Relaxed structures from a DFT study of the gas-phase protolysis Ir(EtCp)(chd) + HI → Ir(chd)I + EtCpH; EtCpH: 1-ethylcyclopentadiene, chd: 1,3-cyclohexadiene

They can include metastable forms and fragments. Learned potentials proposed many of the starting structures.

A free molecule (6 C, 8 H, 1 I and 1 Ir atoms, singlet), relaxed in ωB97X-D3(BJ):
16
pbc="F F F"
Ir -1.53 0.622 0.38
C 0.11 1.502 -0.599
H 0.038 2.484 -1.073
C 0.397 1.36 0.787
H 0.556 2.228 1.432
C 0.222 0.009 1.273
H 0.198 -0.109 2.362
C 0.807 -1.166 0.504
H 0.363 -2.092 0.898
H 1.892 -1.225 0.697
C 0.497 -1.012 -0.996
H -0.102 -1.862 -1.357
H 1.417 -0.99 -1.606
C -0.295 0.265 -1.229
H -0.749 0.36 -2.223
I -3.821 -0.374 0.749

The products' complex (13 C, 18 H, 1 I and 1 Ir atoms, singlet), relaxed in ωB97X-D3(BJ):
33
pbc="F F F"
Ir -0.09 -0.161 0.596
C -0.242 1.665 -2.811
H 0.055 2.7 -2.571
H 0.59 1 -2.532
H -0.37 1.604 -3.902
C -1.522 1.261 -2.088
H -2.343 1.95 -2.357
H -1.846 0.259 -2.415
C -1.416 1.23 -0.589
C -2.628 0.945 0.297
H -3.314 1.813 0.351
C -1.85 0.713 1.584
H -2.292 0.317 2.499
C -0.744 1.615 1.586
H -0.195 1.989 2.45
C -0.468 1.935 0.201
H 0.346 2.566 -0.156
C 1.691 -0.297 1.776
H 1.856 0.423 2.582
C 2.042 0.012 0.418
H 2.474 0.98 0.15
C 1.61 -0.955 -0.538
H 1.695 -0.673 -1.592
C 1.823 -2.432 -0.243
H 2.881 -2.677 -0.436
H 1.222 -3.023 -0.947
C 1.431 -2.764 1.207
H 0.624 -3.509 1.225
H 2.282 -3.194 1.762
C 0.959 -1.515 1.936
H 0.511 -1.686 2.92
I -1.579 -2.157 -0.329
H -3.193 0.066 -0.033
